Relaxed structures: Pbca HfO2(001) on Pnma Sr2Si(100)

1 cell of HfO2(001) on 1 of Sr2Si(100), with [100] along [010]; the film is strained by +1.7% and −4.1% in the plane and +1.3% along its normal. The learned potential PET-MAD placed the film on the substrate, for up to three pairs of terminations. DFT then relaxed up to 6 Å on each side of the interface, with the rest of the substrate held and the rest of the film rigid, and the same atoms of each slab alone.

The interface (28 Hf, 56 O, 12 Si and 24 Sr atoms), relaxed in r2SCAN+rVV10:
120
Lattice="5.1204 0 0 0 9.5599 0 0 0 57.6" pbc="T T F"
Sr 1.281 7.679 7.138
Sr 1.278 3.753 7.631
Si 3.845 5.834 8.401
Si 1.282 0.947 8.824
Sr 3.843 8.96 9.48
Sr 3.846 3.102 10.462
Sr 1.287 6.441 10.806
Sr 1.279 0.728 11.975
Si 1.28 3.799 12.74
Si 3.84 8.579 12.684
Sr 3.84 5.524 13.505
Sr 3.84 1.676 14.58
Sr 1.28 7.883 14.89
Sr 1.28 4.036 15.964
Si 3.84 5.761 16.729
Si 1.28 0.981 16.786
Sr 3.84 8.816 17.551
Sr 3.84 3.103 18.625
Sr 1.28 6.456 18.935
Sr 1.28 0.744 20.01
Si 1.28 3.799 20.831
Si 3.84 8.579 20.774
Sr 3.84 5.524 21.596
Sr 3.84 1.676 22.671
Sr 1.28 7.883 22.98
Sr 1.28 4.036 24.055
Si 3.84 5.761 24.82
Si 1.28 0.981 24.877
Sr 3.834 8.797 25.616
Sr 3.818 3.227 26.855
Sr 1.375 6.424 27.289
Sr 1.247 0.605 28.07
Si 3.747 8.529 28.678
Si 1.192 3.677 29.201
Sr 3.979 1.767 30.439
Sr 4.211 6.002 30.375
O 0.283 7.396 32.238
O 2.907 2.698 32.34
O 5.034 0.716 32.539
O 3.265 5.506 32.602
Hf 1.504 1.705 33.31
Hf 1.624 6.443 33.313
Hf 4.328 8.668 33.458
Hf 3.965 3.911 33.578
O 2.319 0.002 33.901
O 0.833 4.768 33.976
O 0.221 2.584 34.742
O 2.917 7.38 34.714
O 2.783 2.572 34.801
O 0.348 7.35 34.754
O 4.817 0.069 35.301
O 3.428 4.864 35.359
Hf 1.539 3.903 35.849
Hf 1.597 8.688 35.799
Hf 4.074 1.716 36.23
Hf 4.178 6.536 36.23
O 2.15 0.84 36.684
O 0.967 5.631 36.692
O 0.24 3.077 37.266
O 2.879 7.864 37.255
O 0.327 7.898 37.437
O 2.8 3.103 37.451
O 4.693 0.854 38.039
O 3.549 5.631 38.037
Hf 1.52 1.748 38.482
Hf 1.603 6.526 38.482
Hf 4.166 3.913 38.877
Hf 4.078 8.693 38.877
O 2.132 0.024 39.321
O 0.991 4.804 39.321
O 2.858 2.573 39.921
O 0.264 7.353 39.921
O 0.298 2.575 40.079
O 2.824 7.353 40.078
O 4.692 0.023 40.679
O 3.55 4.805 40.678
Hf 1.606 3.912 41.123
Hf 1.518 8.69 41.123
Hf 4.08 1.745 41.516
Hf 4.163 6.525 41.517
O 2.131 0.853 41.961
O 0.989 5.633 41.961
O 0.268 3.083 42.561
O 2.856 7.864 42.561
O 2.829 3.083 42.718
O 0.295 7.862 42.718
O 4.693 0.854 43.319
O 3.549 5.631 43.317
Hf 1.52 1.748 43.762
Hf 1.603 6.526 43.762
Hf 4.166 3.913 44.157
Hf 4.078 8.693 44.157
O 2.132 0.024 44.601
O 0.991 4.804 44.601
O 2.891 2.546 45.197
O 0.233 7.326 45.197
O 0.32 2.581 45.368
O 2.803 7.36 45.367
O 4.743 0.036 45.957
O 3.5 4.817 45.955
Hf 1.605 3.905 46.413
Hf 1.519 8.684 46.413
Hf 4.169 1.751 46.818
Hf 4.074 6.531 46.818
O 2.324 0.77 47.316
O 0.799 5.549 47.316
O 2.897 3.072 47.843
O 0.229 7.851 47.844
O 0.352 3.021 47.903
O 2.775 7.804 47.902
O 4.931 0.888 48.803
O 3.311 5.665 48.797
Hf 1.812 1.669 49.119
Hf 1.312 6.449 49.12
Hf 4.144 3.946 49.322
Hf 4.1 8.726 49.323
O 2.448 0.035 50.009
O 0.674 4.816 50.01
O 2.936 2.812 50.351
O 0.185 7.591 50.352

The strained slab of Pbca HfO2(001) alone (28 Hf and 56 O atoms), relaxed in r2SCAN+rVV10:
84
Lattice="5.1204 0 0 0 9.5599 0 0 0 32" pbc="T T F"
O 2.689 2.858 6.972
O 0.361 7.638 6.973
O 4.957 0.857 7.338
O 3.213 5.637 7.338
Hf 1.504 1.71 8.002
Hf 1.546 6.49 8.002
Hf 3.836 3.988 8.197
Hf 4.335 8.768 8.197
O 0.722 4.769 8.526
O 2.329 9.549 8.526
O 0.176 2.634 9.432
O 2.874 7.414 9.432
O 2.748 2.584 9.477
O 0.303 7.364 9.477
O 4.84 0.106 10.013
O 3.33 4.886 10.012
Hf 1.48 3.904 10.511
Hf 1.57 8.684 10.512
Hf 4.045 1.753 10.907
Hf 4.125 6.533 10.906
O 2.138 0.845 11.364
O 0.912 5.625 11.363
O 0.205 3.083 11.959
O 2.846 7.862 11.959
O 2.756 3.117 12.124
O 0.294 7.897 12.125
O 4.656 0.855 12.72
O 3.512 5.632 12.718
Hf 1.483 1.749 13.164
Hf 1.566 6.527 13.164
Hf 4.13 3.914 13.558
Hf 4.041 8.694 13.559
O 2.095 0.025 14.002
O 0.955 4.805 14.002
O 2.822 2.574 14.603
O 0.228 7.354 14.603
O 0.261 2.576 14.761
O 2.788 7.354 14.759
O 4.656 0.024 15.361
O 3.514 4.806 15.36
Hf 1.57 3.913 15.805
Hf 1.481 8.691 15.805
Hf 4.043 1.746 16.198
Hf 4.126 6.526 16.198
O 2.095 0.854 16.643
O 0.953 5.634 16.642
O 0.232 3.084 17.242
O 2.82 7.864 17.243
O 2.793 3.084 17.399
O 0.258 7.863 17.399
O 4.656 0.855 18
O 3.512 5.632 17.998
Hf 1.483 1.749 18.444
Hf 1.566 6.527 18.444
Hf 4.13 3.914 18.838
Hf 4.041 8.694 18.839
O 2.095 0.025 19.282
O 0.955 4.805 19.282
O 2.854 2.547 19.879
O 0.196 7.327 19.879
O 0.284 2.582 20.049
O 2.767 7.361 20.048
O 4.706 0.037 20.638
O 3.464 4.818 20.637
Hf 1.568 3.906 21.095
Hf 1.483 8.685 21.094
Hf 4.133 1.752 21.5
Hf 4.038 6.532 21.5
O 2.287 0.771 21.997
O 0.763 5.55 21.997
O 2.86 3.074 22.525
O 0.193 7.852 22.526
O 0.315 3.022 22.585
O 2.739 7.805 22.584
O 4.895 0.889 23.485
O 3.274 5.666 23.478
Hf 1.775 1.671 23.801
Hf 1.275 6.45 23.802
Hf 4.107 3.947 24.003
Hf 4.064 8.727 24.005
O 2.412 0.036 24.691
O 0.637 4.817 24.692
O 2.9 2.813 25.033
O 0.149 7.592 25.034
